Crystal record: Ca2CuAuO4 (P4/mmm)

This crystal was built from Ba2CuAuO4 (P4/mmm; itself a constructed crystal) by replacing Ba by Ca.

How was it computed?
The geometry is from r2SCAN (our DFT code, 500 eV cutoff) under symmetry constraints. Values from the hybrid HSE06 (our DFT code) and PBEsol (our DFT code) follow a separate relaxation.

Computing times, on virtual CPUs of a shared AMD EPYC server
Method | k-points | One run
r2SCAN (our DFT code) | 11×11×5 | 54 s on 1 CPU
PBEsol (our DFT code) | 11×11×5 | 34 s on 1 CPU
LAK (VASP) | 11×11×5 | not given
mBEEF (VASP) | 11×11×5 | not given
HISS (our DFT code) | 9×9×4 | 50 s on 4 CPUs
HSE06 (our DFT code) | 9×9×4 | 55 s on 4 CPUs
HSE06 (VASP) | 10×10×4 | not given
PBEsol+DMFT (w2dynamics) | 10×10×4 | not given
One run is the wall time to compute the 8-atom cell from scratch, at fixed geometry with those k-points, plus any analysis of its bands, orbitals and charges, which differs between methods. HSE06 (VASP) takes its exact exchange from every second k-point along each axis. DMFT's k-points and times are for primitive cells, which can have fewer atoms, and one run covers its bands and all the iterations of its loop.

A machine-learned potential finds that this structure, once disturbed, distorts and gains at least 47 meV per atom. HSE06 tends to make a metal's bands too wide and its moments too large, so a GGA is often nearer to measurement. The density of states is a broadened average over interpolated bands, and can be 20% or more from the value at the Fermi level itself.

Where are the atoms?
data_Ca2CuAuO4
_symmetry_space_group_name_H-M 'P4/mmm'
_symmetry_Int_Tables_number 123
_cell_length_a 3.589
_cell_length_b 3.589
_cell_length_c 8.608
_cell_angle_alpha 90
_cell_angle_beta 90
_cell_angle_gamma 90
loop_
_atom_site_label
_atom_site_fract_x
_atom_site_fract_y
_atom_site_fract_z
O1 0 0.5 0
O2 0.5 0.5 0.2676
Cu1 0.5 0.5 0
Ca1 0 0 0.2028
Au1 0.5 0.5 0.5

What does the calculation predict?
Property | r2SCAN | HSE06 | PBEsol
Formation energy (eV/atom) | −1.755 | −1.525 | −1.611
Volume per atom (Å³) | 13.86 | 13.83 | 13.76
Bulk modulus (GPa) | n/a | 113 | 98
Density of states at E_F (states/eV per atom) | 0.57 | 0.09 | 0.68
Shear modulus (GPa) | n/a | 46 | 19
Highest phonon at Γ (cm⁻¹) | 821 | 826 | 815

It has no band gap in r2SCAN, and the states at the Fermi level are mainly O p and Au d. It has none in HISS or HSE06 either. Dynamical mean-field theory (PBEsol+DMFT in w2dynamics; U = 9.4 eV and J = 0.98 eV on Cu d; a static U of 8 eV on O p) describes the paramagnet at 600 K. Such results depend on U and J, and some true Mott insulators stay metals. The paramagnet is a Fermi liquid. It has a mass enhancement of 1.1 and no large unscreened d moment.

What is known of its stability?
At 0 K, r2SCAN finds it unstable, with imaginary vibration at the zone centre (down to 85i cm⁻¹).